Relaxed surfaces of YNi2P2 (I4/mmm)

Miller indices refer to the conventional cell with roughly a = 3.9 Å, c = 9.3 Å. A slab's termination, or an adsorbate's site, needn't be the most stable one. Unless it was free, the lattice is the bulk crystal's, which may come from another functional.

A (116) slab (12 Ni, 12 P and 6 Y atoms), relaxed in RPBE:
30
Lattice="5.5307 0 0 0 9.5533 0 0 0 22.8663" pbc="T T F"
P 0 2.849 7.639
Y 0 0.006 8.134
Ni 1.216 4.686 8.206
Ni 4.315 4.686 8.206
P 0 6.613 8.237
P 2.765 0.437 8.901
Ni 1.397 2.28 9.359
Ni 4.134 2.28 9.359
Y 2.765 7.106 9.38
P 2.765 4.101 9.627
P 0 7.694 10.384
Y 0 4.685 10.778
Ni 1.399 9.493 10.772
Ni 4.132 9.493 10.772
P 0 1.729 11.118
P 2.765 5.266 11.748
Y 2.765 2.31 12.089
Ni 1.366 7.055 12.095
Ni 4.164 7.055 12.095
P 2.765 8.854 12.482
P 0 2.894 13.239
Ni 1.369 4.715 13.507
Ni 4.162 4.715 13.507
Y 0 9.442 13.486
P 0 6.558 13.965
P 2.765 0.381 14.63
Ni 1.549 2.309 14.66
Ni 3.981 2.309 14.66
Y 2.765 6.988 14.733
P 2.765 4.145 15.227

A (116) slab with H added as an adsorbate (1 H, 12 Ni, 12 P and 6 Y atoms), relaxed in RPBE with the first 16 atoms held:
31
Lattice="5.5307 0 0 0 9.5533 0 0 0 22.8663" pbc="T T F"
P 0 2.849 6.389
Y 0 0.006 6.884
Ni 1.216 4.686 6.956
Ni 4.315 4.686 6.956
P 0 6.613 6.987
P 2.765 0.437 7.651
Ni 1.397 2.28 8.109
Ni 4.134 2.28 8.109
Y 2.765 7.106 8.13
P 2.765 4.101 8.377
P 0 7.694 9.134
Y 0 4.685 9.528
Ni 1.399 9.493 9.522
Ni 4.132 9.493 9.522
P 0 1.729 9.868
P 2.765 5.266 10.498
Ni 1.371 7.048 10.839
Ni 4.16 7.048 10.839
Y 2.765 2.296 10.88
P 2.765 8.847 11.233
P 0 2.906 11.923
Ni 1.386 4.69 12.234
Ni 4.145 4.689 12.234
Y 0 9.427 12.268
P 0 6.54 12.715
P 2.765 0.349 13.342
Ni 1.445 2.238 13.524
Ni 4.086 2.238 13.524
Y 2.765 6.954 13.469
P 2.765 4.053 13.944
H 0 1.687 14.223

A (116) slab with H added as an adsorbate (1 H, 12 Ni, 12 P and 6 Y atoms), relaxed in RPBE with the first 16 atoms held:
31
Lattice="5.5307 0 0 0 9.5533 0 0 0 22.8663" pbc="T T F"
P 0 2.849 6.389
Y 0 0.006 6.884
Ni 1.216 4.686 6.956
Ni 4.315 4.686 6.956
P 0 6.613 6.987
P 2.765 0.437 7.651
Ni 1.397 2.28 8.109
Ni 4.134 2.28 8.109
Y 2.765 7.106 8.13
P 2.765 4.101 8.377
P 0 7.694 9.134
Y 0 4.685 9.528
Ni 1.399 9.493 9.522
Ni 4.132 9.493 9.522
P 0 1.729 9.868
P 2.765 5.266 10.498
Y 2.765 2.296 10.826
Ni 1.37 7.046 10.836
Ni 4.16 7.047 10.835
P 2.765 8.85 11.216
P 0 2.886 11.981
Y 0 9.44 12.223
Ni 1.375 4.716 12.262
Ni 4.156 4.716 12.262
P 0 6.572 12.725
P 2.765 0.377 13.371
Ni 1.534 2.271 13.428
Ni 3.996 2.271 13.427
Y 2.765 7.042 13.429
P 2.765 4.084 13.916
H 2.766 4.893 15.146

A (116) slab with N added as an adsorbate (1 N, 12 Ni, 12 P and 6 Y atoms), relaxed in RPBE with the first 16 atoms held:
31
Lattice="5.5307 0 0 0 9.5533 0 0 0 22.8663" pbc="T T F"
P 0 2.849 6.389
Y 0 0.006 6.884
Ni 1.216 4.686 6.956
Ni 4.315 4.686 6.956
P 0 6.613 6.987
P 2.765 0.437 7.651
Ni 1.397 2.28 8.109
Ni 4.134 2.28 8.109
Y 2.765 7.106 8.13
P 2.765 4.101 8.377
P 0 7.694 9.134
Y 0 4.685 9.528
Ni 1.399 9.493 9.522
Ni 4.132 9.493 9.522
P 0 1.729 9.868
P 2.765 5.266 10.498
Y 2.768 2.305 10.831
Ni 1.368 7.045 10.822
Ni 4.179 7.071 10.888
P 2.765 8.867 11.276
P 5.524 2.923 11.965
Ni 1.373 4.737 12.241
Ni 4.15 4.762 12.288
Y 0.009 9.424 12.424
P 5.526 6.458 12.6
P 2.781 0.51 13.385
Ni 1.549 2.405 13.406
Ni 3.978 2.422 13.418
Y 2.581 7.129 13.655
N 0.275 7.556 13.815
P 2.747 4.261 14.019

A (116) slab with N added as an adsorbate (1 N, 12 Ni, 12 P and 6 Y atoms), relaxed in RPBE with the first 16 atoms held:
31
Lattice="5.5307 0 0 0 9.5533 0 0 0 22.8663" pbc="T T F"
P 0 2.849 6.389
Y 0 0.006 6.884
Ni 1.216 4.686 6.956
Ni 4.315 4.686 6.956
P 0 6.613 6.987
P 2.765 0.437 7.651
Ni 1.397 2.28 8.109
Ni 4.134 2.28 8.109
Y 2.765 7.106 8.13
P 2.765 4.101 8.377
P 0 7.694 9.134
Y 0 4.685 9.528
Ni 1.399 9.493 9.522
Ni 4.132 9.493 9.522
P 0 1.729 9.868
P 2.765 5.266 10.498
Y 2.765 2.305 10.833
Ni 1.359 7.054 10.854
Ni 4.172 7.054 10.854
P 2.765 8.865 11.279
P 0 2.928 11.965
Ni 1.377 4.758 12.263
Ni 4.154 4.758 12.263
Y 0 9.427 12.436
P 0 6.458 12.604
P 2.765 0.519 13.39
Ni 1.553 2.425 13.412
Ni 3.978 2.425 13.412
Y 2.765 7.135 13.633
N 0 7.565 13.826
P 2.765 4.279 14.02
